Relaxed structures: Mg2ZnBN3

In Mg2ZnBN3, every Zn atom was replaced by Be, Ca or Cd. Each began in the structure of Mg2ZnBN3, and the atoms and the lattice relaxed within its symmetry.

Mg2ZnBN3 (P63/mmc), relaxed in optB86b-vdW (VASP):
{"group": "P6_3/mmc", "cell": {"a": 3.452, "c": 16.576}, "sites": [["B", "2a", 0, 0, 0], ["Mg", "4f", "1/3", "2/3", 0.1229], ["N", "2c", "1/3", "2/3", 0.25], ["N", "4e", 0, 0, 0.0811], ["Zn", "2b", 0, 0, 0.25]]}

Mg2ZnBN3 (P63/mmc), relaxed in rSCAN (VASP):
{"group": "P6_3/mmc", "cell": {"a": 3.438, "c": 16.44}, "sites": [["B", "2a", 0, 0, 0], ["Mg", "4f", "1/3", "2/3", 0.1229], ["N", "2c", "1/3", "2/3", 0.25], ["N", "4e", 0, 0, 0.0812], ["Zn", "2b", 0, 0, 0.25]]}

Mg2ZnBN3 (P63/mmc), relaxed in LDA (CP2K):
{"group": "P6_3/mmc", "cell": {"a": 3.412, "c": 16.536}, "sites": [["B", "2a", 0, 0, 0], ["Mg", "4f", "1/3", "2/3", 0.1228], ["N", "2c", "1/3", "2/3", 0.25], ["N", "4e", 0, 0, 0.081], ["Zn", "2b", 0, 0, 0.25]]}

Mg2BeBN3 (P63/mmc), relaxed in PBEsol (Quantum ESPRESSO):
{"group": "P6_3/mmc", "cell": {"a": 3.224, "c": 16.737}, "sites": [["B", "2a", 0, 0, 0], ["Be", "2b", 0, 0, 0.25], ["Mg", "4f", "1/3", "2/3", 0.1253], ["N", "2c", "1/3", "2/3", 0.25], ["N", "4e", 0, 0, 0.0799]]}

Mg2BeBN3 (P63/mmc), relaxed in rSCAN (VASP):
{"group": "P6_3/mmc", "cell": {"a": 3.22, "c": 16.65}, "sites": [["B", "2a", 0, 0, 0], ["Be", "2b", 0, 0, 0.25], ["Mg", "4f", "1/3", "2/3", 0.125], ["N", "2c", "1/3", "2/3", 0.25], ["N", "4e", 0, 0, 0.0797]]}

Mg2CaBN3 (P63/mmc), relaxed in rSCAN (VASP):
{"group": "P6_3/mmc", "cell": {"a": 3.837, "c": 15.68}, "sites": [["B", "2a", 0, 0, 0], ["Ca", "2b", 0, 0, 0.25], ["Mg", "4f", "1/3", "2/3", 0.1215], ["N", "2c", "1/3", "2/3", 0.25], ["N", "4e", 0, 0, 0.0856]]}

Mg2CdBN3 (P63/mmc), relaxed in optB86b-vdW (VASP):
{"group": "P6_3/mmc", "cell": {"a": 3.684, "c": 16.46}, "sites": [["B", "2a", 0, 0, 0], ["Cd", "2b", 0, 0, 0.25], ["Mg", "4f", "1/3", "2/3", 0.1214], ["N", "2c", "1/3", "2/3", 0.25], ["N", "4e", 0, 0, 0.0821]]}

Mg2CdBN3 (P63/mmc), relaxed in rSCAN (VASP):
{"group": "P6_3/mmc", "cell": {"a": 3.679, "c": 16.316}, "sites": [["B", "2a", 0, 0, 0], ["Cd", "2b", 0, 0, 0.25], ["Mg", "4f", "1/3", "2/3", 0.1216], ["N", "2c", "1/3", "2/3", 0.25], ["N", "4e", 0, 0, 0.0822]]}

Mg2CdBN3 (P63/mmc), relaxed in LDA (CP2K):
{"group": "P6_3/mmc", "cell": {"a": 3.64, "c": 16.423}, "sites": [["B", "2a", 0, 0, 0], ["Cd", "2b", 0, 0, 0.25], ["Mg", "4f", "1/3", "2/3", 0.1209], ["N", "2c", "1/3", "2/3", 0.25], ["N", "4e", 0, 0, 0.0819]]}

Mg2CdBN3 (P63/mmc), held on the lattice of Mg2ZnBN3, relaxed in rSCAN (VASP):
{"group": "P6_3/mmc", "cell": {"a": 3.438, "c": 16.441}, "sites": [["B", "2a", 0, 0, 0], ["Cd", "2b", 0, 0, 0.25], ["Mg", "4f", "1/3", "2/3", 0.1217], ["N", "2c", "1/3", "2/3", 0.25], ["N", "4e", 0, 0, 0.0808]]}
